Relaxed surfaces of ZrN (Fm-3m)

Miller indices refer to the conventional cell with roughly a = 4.6 Å. A slab's termination, or an adsorbate's site, needn't be the most stable one. Unless it was free, the lattice is the bulk crystal's, which may come from another functional.

A (100) slab (4 N and 4 Zr atoms), relaxed in r2SCAN:
8
Lattice="3.2428 0 0 0 3.2428 0 0 0 21.879" pbc="T T F"
N 1.621 1.621 7.467
Zr 0 0 7.61
N 0 0 9.755
Zr 1.621 1.621 9.822
Zr 0 0 12.057
N 1.621 1.621 12.124
Zr 1.621 1.621 14.269
N 0 0 14.412

A (100) slab with H added as an adsorbate (1 H, 16 N and 16 Zr atoms), relaxed in r2SCAN with the first 16 atoms held:
33
Lattice="6.4856 0 0 0 6.4856 0 0 0 21.879" pbc="T T F"
N 1.621 1.621 6.217
N 4.864 1.621 6.217
N 1.621 4.864 6.217
N 4.864 4.864 6.217
Zr 0 0 6.36
Zr 3.243 0 6.36
Zr 0 3.243 6.36
Zr 3.243 3.243 6.36
N 0 0 8.505
N 3.243 0 8.505
N 0 3.243 8.505
N 3.243 3.243 8.505
Zr 1.621 1.621 8.572
Zr 4.864 1.621 8.572
Zr 1.621 4.864 8.572
Zr 4.864 4.864 8.572
Zr 0.022 0.022 10.797
Zr 3.221 0.022 10.797
Zr 0.022 3.221 10.797
Zr 3.221 3.221 10.797
N 1.621 1.621 10.886
N 4.864 1.621 10.893
N 1.621 4.864 10.893
N 4.864 4.864 10.909
Zr 4.864 1.621 13.037
Zr 1.621 4.864 13.037
Zr 4.864 4.864 13.016
N 3.25 3.25 13.109
N 6.478 3.25 13.109
N 3.25 6.478 13.109
N 6.478 6.478 13.109
Zr 1.621 1.621 13.25
H 1.621 1.621 15.18

A (100) slab with H added as an adsorbate (1 H, 16 N and 16 Zr atoms), relaxed in r2SCAN with the first 16 atoms held:
33
Lattice="6.4856 0 0 0 6.4856 0 0 0 21.879" pbc="T T F"
N 1.621 1.621 6.217
N 4.864 1.621 6.217
N 1.621 4.864 6.217
N 4.864 4.864 6.217
Zr 0 0 6.36
Zr 3.243 0 6.36
Zr 0 3.243 6.36
Zr 3.243 3.243 6.36
N 0 0 8.505
N 3.243 0 8.505
N 0 3.243 8.505
N 3.243 3.243 8.505
Zr 1.621 1.621 8.572
Zr 4.864 1.621 8.572
Zr 1.621 4.864 8.572
Zr 4.864 4.864 8.572
Zr 0.018 0 10.774
Zr 3.225 0 10.774
Zr 0.036 3.243 10.799
Zr 3.207 3.243 10.799
N 4.864 1.629 10.882
N 4.864 4.856 10.882
N 1.621 1.618 10.956
N 1.621 4.867 10.956
N 3.335 0 12.993
N 6.394 0 12.993
Zr 4.864 1.625 12.996
Zr 4.864 4.861 12.996
Zr 1.621 1.556 13.163
N 0.005 3.243 13.168
N 3.237 3.243 13.168
Zr 1.621 4.929 13.163
H 1.621 0 14.717
